Relaxed point defects in Zr6Nb2C7 (Fm-3m)

Each is one defect in a periodic cell, named by the atoms that it adds and removes. Nearby atoms may have rearranged, and its site needn't be the most stable one. Unless it was free, the lattice is the bulk crystal's, which may come from another functional.

One interstitial He atom (C7HeNb2Zr6), relaxed in r2SCAN with the lattice free:
16
Lattice="0.0003 4.6629 4.6629 4.6629 0.0002 4.6629 4.6629 4.6629 0.0002" pbc="T T T"
C 2.348 0.11 2.295
Nb 2.342 2.449 2.289
C 4.669 2.456 2.296
Zr 4.675 4.782 2.334
C 2.349 2.456 4.616
Zr 4.675 2.494 4.622
C 7.011 2.456 4.613
Zr 2.387 4.782 4.622
C 4.659 4.766 4.606
Zr 6.902 4.783 4.623
Zr 4.676 7.009 4.623
Zr 4.676 4.783 6.849
Nb 6.99 7.097 6.937
C 4.666 2.456 6.958
C 7.012 4.776 6.959
He 8.764 8.871 8.711
